Rb2HgSiSe4 (I-42m)

This crystal was modelled from K2HgSiSe4 (I-42m; itself a constructed crystal) by replacing K by Rb.

Our DFT code relaxed the cell in HSE06, with our DFT code's soft PAW datasets, plane waves to 420 eV, Gaussian smearing of 0.02 eV. A copy was also relaxed with r2SCAN (our DFT code), r2SCAN+SOC (our DFT code) and the machine-learned potential PET-OMat-S.

Computing times, on virtual CPUs of a shared AMD EPYC server
Method | k-points | One run
HSE06 (our DFT code) | 5×5×5 | 72 s on 4 CPUs
r2SCAN (our DFT code) | 5×5×5 | 80 s on 1 CPU
r2SCAN+SOC (our DFT code) | 5×5×5 | 92 s on 2 CPUs
TASK (VASP) | 5×5×5 | not given
HISS (our DFT code) | 3×3×3 | 1.7 min on 1 CPU
HSE06+BSE (VASP) | 6×6×6 | not given
PET-OMat-S | n/a | under 1 s on 1 CPU
One run is the wall time to compute the 8-atom cell from scratch, at fixed geometry with those k-points, plus any analysis of its bands, orbitals and charges, which differs between methods. Semilocal runs correct the energies, forces and stresses of HISS (our DFT code) for a coarse k-mesh, and a single run's time leaves them out. The time of a method with +BSE in its name includes its semilocal bands and screening, but not the run whose gap it borrows.

data_Rb2HgSiSe4
_symmetry_space_group_name_H-M 'I-42m'
_symmetry_Int_Tables_number 121
_cell_length_a 8.365
_cell_length_b 8.365
_cell_length_c 6.92
_cell_angle_alpha 90
_cell_angle_beta 90
_cell_angle_gamma 90
loop_
_atom_site_label
_atom_site_fract_x
_atom_site_fract_y
_atom_site_fract_z
Si1 0 0 0.5
Rb1 0 0.5 0
Se1 0.3477 0.3477 0.2067
Hg1 0 0 0

Si has 4 Se at 2.30 Å; Hg has 4 Se at 2.71 Å.

Property | Method and value
Band gap (eV) | HSE06 gives 2.78, r2SCAN gives 2.28, r2SCAN+SOC gives 2.26
Formation energy (eV/atom) | HSE06 gives −0.864, r2SCAN gives −0.908, r2SCAN+SOC gives −0.914, PET-OMat-S gives −0.751
Volume per atom (Å³) | HSE06 gives 30.27, r2SCAN gives 29.75, r2SCAN+SOC gives 29.68, PET-OMat-S gives 31.23
Bulk modulus (GPa) | PET-OMat-S gives 18
Harmonic-mean hole mass (m_e) | r2SCAN gives 1.42
Shear modulus (GPa) | PET-OMat-S gives 7
Debye temperature from elasticity (K) | PET-OMat-S gives 127

Excitons were added by the Bethe-Salpeter equation (HSE06+BSE, in VASP), on r2SCAN bands moved rigidly to the gap of HSE06. In tests, such excitons' binding energies lay 10 to 90% above those of published calculations. The ions are held still. In a polar crystal their screening weakens the real binding, at times severalfold if it is well under 1 eV. HSE06's gap is often 1 to 3 eV too narrow in a wide-gap crystal, and about 1 eV in a thin film, which puts the excitons too low by as much, and an index up to 15% too high. In HSE06+BSE, the lowest direct exciton's binding energy is 0.56 eV and the lowest bright exciton's energy is 2.29 eV. The binding energy counts from the smallest direct gap, and that exciton is bright.

At 0 K, HSE06 finds no imaginary vibration at the zone centre.